Relaxed structures: I41/amd BaCu2O2(001) on Cmcm Sr2Ta2O7(010)

2 cells of BaCu2O2(001) on 3 of Sr2Ta2O7(010), with [100] along [001]; the film is strained by +4.2% and −0.1% in the plane and −1.4% along its normal. The learned potential PET-MAD placed the film on the substrate, for up to three pairs of terminations. DFT then relaxed up to 6 Å on each side of the interface, with the rest of the substrate held and the rest of the film rigid, and the same atoms of each slab alone.

The interface (16 Ba, 32 Cu, 116 O, 24 Sr and 24 Ta atoms), relaxed in r2SCAN+rVV10:
212
Lattice="0 5.6893 0 -11.8646 0 0 0 0 60.48" pbc="T T F"
O -9.886 2.858 7.931
O -5.931 2.858 7.931
O -1.976 2.858 7.931
O -9.887 5.657 7.943
O -5.932 5.657 7.943
O -1.977 5.657 7.943
Sr -7.91 4.257 8.436
Sr -3.955 4.257 8.436
Sr 0 4.257 8.436
Ta -9.885 1.418 9.05
Ta -5.931 1.418 9.05
Ta -1.976 1.418 9.05
O -7.909 1.422 9.413
O -3.954 1.422 9.413
O 0 1.422 9.413
O -9.888 0.03 10.78
O -5.933 0.03 10.78
O -1.978 0.03 10.78
O -9.89 2.824 10.771
O -5.935 2.824 10.771
O -1.98 2.824 10.771
Sr -11.859 1.424 12.016
Sr -7.904 1.424 12.016
Sr -3.95 1.424 12.016
Ta -9.882 4.268 12.004
Ta -5.928 4.268 12.004
Ta -1.973 4.268 12.004
O -7.91 4.267 12.212
O -3.955 4.267 12.212
O 0 4.267 12.212
O -9.887 0 13.494
O -5.932 0 13.494
O -1.977 0 13.494
O -9.887 2.845 13.494
O -5.932 2.845 13.494
O -1.977 2.845 13.494
O -7.91 1.422 14.775
O -3.955 1.422 14.775
O 0 1.422 14.775
Sr -7.91 4.267 14.949
Sr -3.955 4.267 14.949
Sr 0 4.267 14.949
Ta -9.887 1.422 14.991
Ta -5.932 1.422 14.991
Ta -1.977 1.422 14.991
O -9.887 2.893 16.199
O -5.932 2.893 16.199
O -1.977 2.893 16.199
O -9.887 5.641 16.199
O -5.932 5.641 16.199
O -1.977 5.641 16.199
O -7.91 4.267 17.558
O -3.955 4.267 17.558
O 0 4.267 17.558
Ta -9.887 4.267 17.844
Ta -5.932 4.267 17.844
Ta -1.977 4.267 17.844
O -9.887 2.907 19.116
O -5.932 2.907 19.116
O -1.977 2.907 19.116
O -9.887 5.627 19.116
O -5.932 5.627 19.116
O -1.977 5.627 19.116
Sr -7.91 1.422 19.282
Sr -3.955 1.422 19.282
Sr 0 1.422 19.282
Sr -9.887 4.267 21.298
Sr -5.932 4.267 21.298
Sr -1.977 4.267 21.298
O -7.91 0.062 21.464
O -3.955 0.062 21.464
O 0 0.062 21.464
O -7.91 2.783 21.464
O -3.955 2.783 21.464
O 0 2.783 21.464
Ta -7.91 1.422 22.736
Ta -3.955 1.422 22.736
Ta 0 1.422 22.736
O -9.887 1.422 23.022
O -5.932 1.422 23.022
O -1.977 1.422 23.022
O -7.91 0.048 24.381
O -3.955 0.048 24.381
O 0 0.048 24.381
O -7.91 2.796 24.381
O -3.955 2.796 24.381
O 0 2.796 24.381
Sr -9.887 1.422 25.631
Sr -5.932 1.422 25.631
Sr -1.977 1.422 25.631
Ta -7.91 4.267 25.589
Ta -3.955 4.267 25.589
Ta 0 4.267 25.589
O -9.887 4.267 25.805
O -5.932 4.267 25.805
O -1.977 4.267 25.805
O -7.91 0 27.086
O -3.955 0 27.086
O 0 0 27.086
O -7.91 2.845 27.086
O -3.955 2.845 27.086
O 0 2.845 27.086
O -9.89 1.372 28.367
O -1.971 1.393 28.378
O -5.936 1.483 28.386
Sr -5.961 4.243 28.535
Sr -1.972 4.281 28.54
Ta -11.858 1.444 28.579
Ta -7.916 1.421 28.603
Ta -3.965 1.417 28.562
Sr -9.879 4.301 28.568
O -11.857 2.987 29.725
O -3.981 5.6 29.746
O -3.826 2.832 29.801
O -8.036 2.897 29.788
O -7.849 5.636 29.796
O -0.036 0.095 29.911
O -5.936 3.936 31.146
O -1.974 4.355 31.131
O -9.89 4.513 31.251
Ta -4.002 4.275 31.434
Ta -7.876 4.233 31.496
Ta -0.006 4.231 31.507
Sr -2.043 1.34 31.822
O -11.812 2.674 32.446
O -4.108 0.025 32.533
Sr -9.875 1.101 32.53
O -3.753 2.89 32.639
O -8.138 2.867 32.689
O -7.605 5.628 32.683
O -0.137 5.493 32.884
Sr -5.869 1.774 33.101
Cu -1.114 0.414 34.408
Cu -7.727 0.26 34.816
O -9.505 0.804 34.894
Ba -9.764 3.509 35.047
Ba -3.06 3.601 35.073
O -2.642 0.97 35.203
O -5.964 3.177 35.168
O -0.426 3.514 35.404
Cu -6.286 4.615 36.24
Cu -6.303 1.772 36.263
Cu -0.422 2.084 36.521
Cu -0.394 4.871 36.595
O -6.397 0.347 37.383
Ba -3.418 0.676 37.545
Ba -9.363 0.652 37.556
O -0.281 0.654 37.617
O -9.322 3.482 37.678
O -3.424 3.499 37.727
Cu -10.837 3.476 38.76
Cu -7.856 3.461 38.786
Cu -4.887 3.469 38.821
Cu -1.918 3.485 38.787
O -6.378 3.459 39.889
O -0.445 3.459 39.889
Ba -6.375 0.618 40.035
Ba -0.443 0.618 40.035
O -9.344 0.613 40.133
O -3.412 0.613 40.133
Cu -9.34 2.033 41.279
Cu -3.408 2.033 41.279
Cu -9.34 4.878 41.271
Cu -3.407 4.878 41.271
O -9.34 3.459 42.417
O -3.408 3.459 42.417
Ba -6.376 3.464 42.516
Ba -0.443 3.464 42.516
O -6.377 0.625 42.661
O -0.445 0.625 42.661
Cu -10.829 0.621 43.748
Cu -7.862 0.619 43.746
Cu -4.896 0.621 43.748
Cu -1.929 0.619 43.746
O -9.344 0.614 44.831
O -3.412 0.614 44.831
Ba -9.341 3.462 44.977
Ba -3.409 3.462 44.977
O -6.378 3.458 45.075
O -0.446 3.458 45.075
Cu -6.373 2.033 46.214
Cu -0.441 2.033 46.214
Cu -6.374 4.878 46.221
Cu -0.442 4.878 46.221
O -6.374 0.614 47.359
O -0.442 0.614 47.359
Ba -9.342 0.62 47.458
Ba -3.41 0.62 47.458
O -9.343 3.469 47.603
O -3.411 3.469 47.603
Cu -10.816 3.478 48.727
Cu -7.873 3.478 48.736
Cu -4.883 3.478 48.727
Cu -1.941 3.478 48.736
O -6.37 3.474 49.824
O -0.438 3.474 49.824
O -9.235 0.645 49.934
Ba -6.388 0.643 49.943
O -3.303 0.645 49.934
Ba -0.456 0.643 49.943
Cu -9.258 2.124 50.998
Cu -3.325 2.124 50.998
Cu -9.261 4.849 50.998
Cu -3.329 4.849 50.998
O -9.153 3.478 52.173
O -3.221 3.478 52.173
O -6.288 0.337 52.537
O -0.355 0.337 52.537
Cu -10.456 0.684 52.458
Cu -4.524 0.684 52.458
Ba -6.479 3.524 52.573
Ba -0.546 3.524 52.573

The strained slab of I41/amd BaCu2O2(001) alone (16 Ba, 32 Cu and 32 O atoms), relaxed in r2SCAN+rVV10:
80
Lattice="0 5.6893 0 -11.8646 0 0 0 0 30.72" pbc="T T F"
O -9.27 0.465 6.559
O -3.325 0.473 6.561
Cu -7.494 0.653 6.618
Cu -1.549 0.655 6.624
Ba -9.466 3.512 6.578
Ba -3.502 3.512 6.576
O -6.167 3.481 6.923
O -0.271 3.48 6.927
Cu -6.292 2.104 8.067
Cu -0.363 2.106 8.08
Cu -6.289 4.859 8.083
Cu -0.362 4.856 8.095
Ba -9.366 0.646 9.169
O -6.282 0.647 9.154
Ba -3.444 0.646 9.168
O -0.332 0.645 9.161
O -9.345 3.49 9.28
O -3.412 3.489 9.282
Cu -10.843 3.482 10.376
Cu -7.855 3.482 10.376
Cu -4.909 3.482 10.379
Cu -1.921 3.482 10.376
O -6.386 3.47 11.5
O -0.454 3.47 11.5
Ba -6.383 0.629 11.647
Ba -0.451 0.629 11.647
O -9.352 0.625 11.745
O -3.42 0.625 11.745
Cu -9.348 2.045 12.89
Cu -3.416 2.045 12.89
Cu -9.348 4.89 12.883
Cu -3.415 4.89 12.883
O -9.348 3.47 14.029
O -3.416 3.47 14.029
Ba -6.384 3.476 14.127
Ba -0.451 3.476 14.127
O -6.385 0.636 14.273
O -0.453 0.636 14.273
Cu -10.837 0.633 15.36
Cu -7.87 0.631 15.357
Cu -4.905 0.633 15.36
Cu -1.937 0.631 15.357
O -9.352 0.625 16.442
O -3.42 0.625 16.442
Ba -9.349 3.474 16.589
Ba -3.417 3.474 16.589
O -6.386 3.469 16.687
O -0.454 3.469 16.687
Cu -6.382 2.045 17.825
Cu -0.449 2.045 17.825
Cu -6.382 4.889 17.833
Cu -0.45 4.889 17.833
O -6.382 0.626 18.971
O -0.45 0.626 18.971
Ba -9.35 0.631 19.07
Ba -3.418 0.631 19.07
O -9.351 3.481 19.215
O -3.419 3.481 19.215
Cu -10.824 3.489 20.338
Cu -7.881 3.489 20.348
Cu -4.891 3.489 20.338
Cu -1.949 3.489 20.348
O -6.378 3.485 21.436
O -0.446 3.485 21.436
O -9.243 0.657 21.546
O -3.311 0.657 21.546
Ba -6.396 0.654 21.555
Ba -0.464 0.654 21.555
Cu -9.266 2.135 22.61
Cu -3.333 2.135 22.61
Cu -9.27 4.861 22.61
Cu -3.337 4.861 22.61
O -9.161 3.49 23.784
O -3.229 3.49 23.784
O -6.296 0.349 24.149
O -0.364 0.349 24.149
Cu -10.464 0.696 24.07
Cu -4.532 0.696 24.07
Ba -6.487 3.535 24.185
Ba -0.555 3.535 24.185
